Relaxed surfaces of Li4Mn3Ti2O10 (P-1)

Miller indices refer to the conventional cell with roughly a = 5.2 Å, b = 5.3 Å, c = 7.9 Å, alpha = 72.0°, beta = 73.0°, gamma = 78.5°. A slab's termination, or an adsorbate's site, needn't be the most stable one. Unless it was free, the lattice is the bulk crystal's, which may come from another functional.

A (11-2) slab (32 Li, 24 Mn, 80 O and 16 Ti atoms, net moment 2 μB), relaxed in r2SCAN+U with the first 38 atoms held:
152
Lattice="13.0102 0 0 0.205 13.1896 0 0 0 22.0411" pbc="T T F"
O 3.156 9.869 6.012
O 9.662 9.868 6.013
Li 5.563 8.89 6.139
Li 12.068 8.886 6.14
O 6.152 11.232 6.182
O 12.658 11.234 6.182
Mn 0.019 0.102 6.297
Mn 6.527 0.103 6.297
O 0.562 2.163 6.321
O 7.067 2.164 6.32
O 4.455 7.38 6.288
O 10.96 7.378 6.288
Li 4.12 11.532 6.333
Li 10.623 11.532 6.334
O 8.662 12.419 6.349
Mn 2.711 8.062 6.389
Mn 9.215 8.061 6.389
Ti 1.464 10.677 6.428
Ti 7.969 10.676 6.429
O 2.157 12.421 6.351
Li 2.563 1.402 6.478
Li 9.071 1.419 6.478
O 3.556 3.665 6.504
O 10.061 3.663 6.503
Mn 4.116 5.538 6.533
Mn 10.62 5.537 6.533
O 0.936 8.778 6.468
O 7.441 8.777 6.467
O 4.569 1.042 6.585
O 11.073 1.043 6.586
Li 1.326 4.443 6.58
Li 7.828 4.445 6.581
O 5.864 4.708 6.594
O 12.369 4.707 6.593
Ti 5.417 2.891 6.674
Ti 11.924 2.891 6.674
O 2.295 6.159 6.749
O 8.8 6.159 6.749
O 1.321 10.688 8.387
O 7.836 10.678 8.373
Li 2.218 12.547 8.418
Li 8.692 12.543 8.42
O 6.57 13.171 8.44
O 13.059 13.159 8.433
Ti 4.482 0.75 8.494
Ti 10.98 0.723 8.468
O 2.657 1.339 8.508
O 9.175 1.333 8.522
O 5.335 2.636 8.508
O 11.828 2.593 8.522
O 4.257 12.084 8.549
Mn 3.284 3.456 8.571
Mn 9.796 3.455 8.579
Li 4.727 7.598 8.639
Mn 12.511 11.346 8.575
Mn 6.019 11.36 8.571
O 10.743 12.062 8.56
Li 5.967 5.089 8.673
Li 12.465 5.117 8.679
O 3.978 5.603 8.748
O 10.49 5.591 8.75
Li 11.21 7.64 8.728
O 2.64 8.063 8.722
O 9.159 8.064 8.74
Mn 0.843 8.774 8.671
Mn 7.367 8.763 8.658
Li 0.669 1.747 8.774
Li 7.175 1.78 8.772
O 1.372 4.387 8.764
O 7.887 4.381 8.776
Ti 2.193 6.212 8.771
Ti 8.71 6.205 8.779
O 6.82 6.962 8.84
O 0.298 6.972 8.861
O 5.582 9.456 8.908
O 12.085 9.486 8.963
O 4.424 0.996 10.494
O 10.906 0.813 10.557
O 9.694 3.342 10.68
O 3.165 3.383 10.675
Ti 1.284 4.106 10.716
Ti 7.793 4.117 10.735
Li 2.836 8.461 10.69
Li 9.328 8.535 10.702
Mn 9.136 1.535 10.798
Mn 2.636 1.553 10.775
O 0.845 2.245 10.758
O 7.357 2.258 10.757
O 12.523 4.74 10.776
O 6.019 4.757 10.781
Li 10.543 5.204 10.832
Li 4.039 5.302 10.806
O 2.11 5.938 10.761
O 8.634 5.924 10.758
Li 11.784 2.64 10.903
Li 5.233 2.75 10.874
Ti 5.497 9.61 10.931
Li 1.685 10.823 10.925
O 6.146 11.308 10.885
Mn 10.673 12.123 10.888
Mn 4.297 12.193 10.888
Mn 0.232 6.863 10.988
Mn 6.753 6.866 10.98
O 4.684 7.619 11.019
O 11.182 7.708 11.011
O 7.325 8.891 11.025
O 0.833 8.961 10.982
O 3.652 10.161 10.993
Li 8.034 10.827 11.039
O 12.453 11.428 10.995
O 2.252 12.822 11.042
O 8.844 12.781 11.024
Ti 12.048 9.591 11.074
O 10.14 10.305 11.089
O 1.182 4.074 12.79
O 7.672 4.148 12.794
Ti 4.593 7.437 12.837
Ti 11.094 7.401 12.846
O 10.64 5.574 12.916
Ti 2.191 12.77 12.88
Ti 8.65 12.797 12.929
O 2.572 1.419 13.042
O 8.992 1.5 13.02
Mn 0.767 2.166 13.048
Mn 7.23 2.229 13.041
Mn 12.367 4.73 12.962
Mn 5.848 4.796 12.982
O 4.101 5.638 12.983
Li 2.185 5.694 12.989
Li 8.729 5.789 12.997
Li 1.026 9.014 13.05
Li 7.438 8.98 13.044
O 11.975 9.283 12.953
O 5.346 9.388 12.953
Li 12.438 12.008 13.035
O 12.018 2.833 13.052
O 5.479 2.93 13.059
O 12.94 6.587 13.083
O 6.401 6.677 13.109
Mn 3.542 10.19 13.12
O 1.767 10.903 13.12
Li 6.111 11.779 13.098
O 8.043 11.044 13.163
O 4.064 12.062 13.157
O 10.496 12.296 13.238
O 6.738 0.406 13.324
Li 4.491 1.348 13.282
Li 10.862 1.332 13.333
O 9.502 8.152 13.32
O 2.995 8.335 13.273
Mn 9.985 10.201 13.263
O 0.319 0.327 13.367
